Relaxed surfaces of Ge2Si2BrI (P3m1)

Miller indices refer to the conventional cell with roughly a = 4.0 Å, c = 11.8 Å. A slab's termination, or an adsorbate's site, needn't be the most stable one. Unless it was free, the lattice is the bulk crystal's, which may come from another functional.

A (0001) slab (1 Br, 2 Ge, 1 I and 2 Si atoms), relaxed in r2SCAN+rVV10 with the first 4 atoms held:
6
Lattice="3.9638 0 0 -1.9819 3.4327 0 0 0 22.9361" pbc="T T F"
Si 1.982 1.144 9.588
Ge 0 0 10.35
Ge 0 0 12.803
Si 0 2.288 13.559
I 1.982 1.144 7.14
Br 0 2.288 15.787

A (11-20) slab (6 Br, 12 Ge, 6 I and 12 Si atoms), relaxed in r2SCAN+rVV10 with the first 12 atoms held:
36
Lattice="6.8654 0 0 0 11.7578 0 0 0 24.1894" pbc="T T F"
Ge 3.433 1.227 11.104
Si 5.721 1.983 11.104
Br 5.721 4.22 11.104
I 1.144 7.322 11.104
Si 1.144 9.77 11.104
Ge 3.433 10.531 11.104
Ge 0 1.227 13.086
Si 2.288 1.983 13.086
Br 2.288 4.22 13.086
I 4.577 7.322 13.086
Si 4.577 9.77 13.086
Ge 0 10.531 13.086
I 1.135 7.574 6.78
Ge 3.193 1.356 6.867
Ge 3.678 10.62 6.856
Br 5.764 4.169 7.197
Si 1.6 9.821 7.572
Si 5.265 2.064 7.668
I 4.571 7.348 8.961
Si 4.461 9.812 9.028
Ge 0.086 1.232 9.135
Si 2.399 2.015 9.067
Ge 6.793 10.538 9.124
Br 2.284 4.258 9.183
Br 5.717 4.258 15.007
Ge 3.518 1.232 15.054
Si 5.831 2.015 15.122
Ge 3.361 10.538 15.065
I 1.139 7.348 15.229
Si 1.028 9.812 15.161
Si 1.832 2.064 16.521
Si 5.032 9.821 16.617
Br 2.332 4.169 16.992
Ge 6.626 1.356 17.322
Ge 0.245 10.62 17.333
I 4.568 7.574 17.41

A (10-11) slab (10 Br, 20 Ge, 10 I and 20 Si atoms), relaxed in r2SCAN+rVV10 with the first 30 atoms held:
60
Lattice="3.9638 0 0 0 24.4973 0 0 0 30.7558" pbc="T T F"
Si 0 0.621 11.745
Si 0 8.737 11.731
Si 1.982 12.87 11.745
Si 1.982 20.986 11.731
Br 0 2.768 12.372
Br 1.982 15.017 12.372
Ge 1.982 9.147 13.043
Ge 0 21.396 13.043
Ge 1.982 11.502 13.73
Ge 0 23.751 13.73
I 1.982 5.425 14.34
I 0 17.674 14.34
Si 1.982 7.775 15.026
Si 0 11.908 15.041
Si 0 20.024 15.026
Si 1.982 24.156 15.041
Br 1.982 1.806 15.668
Br 0 14.055 15.668
Ge 0 8.185 16.338
Ge 1.982 20.434 16.338
Ge 0 10.54 17.025
Ge 1.982 22.789 17.025
I 0 4.463 17.635
I 1.982 16.712 17.635
Si 0 6.813 18.321
Si 1.982 10.946 18.336
Si 1.982 19.062 18.321
Si 0 23.194 18.336
Br 0 0.844 18.963
Br 1.982 13.093 18.963
I 1.982 9.464 6.136
Br 0 14.152 6.79
I 0 20.656 6.771
Ge 0 0.158 7.444
Si 0 12.387 8.143
Si 1.982 10.84 8.162
Si 1.982 1.172 8.303
Br 1.982 3.396 8.298
Si 0 22.44 8.456
Ge 0 10.091 9.77
Ge 1.982 22.366 9.808
Ge 1.982 0.198 10.505
Ge 0 12.456 10.523
I 0 6.436 10.839
I 1.982 18.711 10.798
Ge 1.982 7.251 19.625
Ge 0 19.517 19.567
Ge 1.982 9.601 20.327
Ge 0 21.851 20.281
I 1.982 3.42 21.258
Si 1.982 5.839 21.623
Si 1.982 21.758 21.624
Si 0 9.952 21.657
I 0 16.085 21.736
Si 0 18.531 21.773
Br 0 12.126 22.243
Ge 0 6.793 22.552
Ge 1.982 19.544 22.645
Br 1.982 23.406 23.135
Ge 0 8.811 23.809

A (01-15) slab (6 Br, 12 Ge, 6 I and 12 Si atoms), relaxed in r2SCAN+rVV10 with the first 18 atoms held:
36
Lattice="3.9638 0 0 -1.9819 20.8047 0 0 0 29.8279" pbc="T T F"
Ge 0 6.357 12.843
Si 0 0.765 12.908
Ge 1.982 2.139 12.927
Si 1.982 7.729 12.865
Br 0 11.825 12.96
I 0 17.354 12.988
Si 1.982 3.597 14.848
Ge 1.982 9.189 14.783
Si 0 10.561 14.805
Ge 0 4.971 14.867
Br 1.982 14.657 14.9
I 1.982 20.186 14.928
Ge 0 12.021 16.723
Si 1.982 13.393 16.745
Si 0 6.428 16.788
Ge 1.982 7.803 16.807
Br 0 17.489 16.84
I 1.982 2.213 16.868
Br 1.982 3.356 7.171
Ge 0 0.674 8.723
Si 1.982 2.025 8.976
Br 0 6.161 9.109
Ge 1.982 3.511 10.897
Si 0 4.884 10.931
Ge 1.982 20.251 10.854
Br 1.982 8.989 11.03
Si 0 19 11.208
Si 0 15.881 18.345
Si 1.982 9.29 18.718
I 0 5.103 18.849
Ge 0 10.669 18.781
Ge 1.982 14.691 18.807
Si 0 12.216 20.648
I 1.982 8.03 20.825
Ge 1.982 13.633 21.052
I 0 11.005 22.823
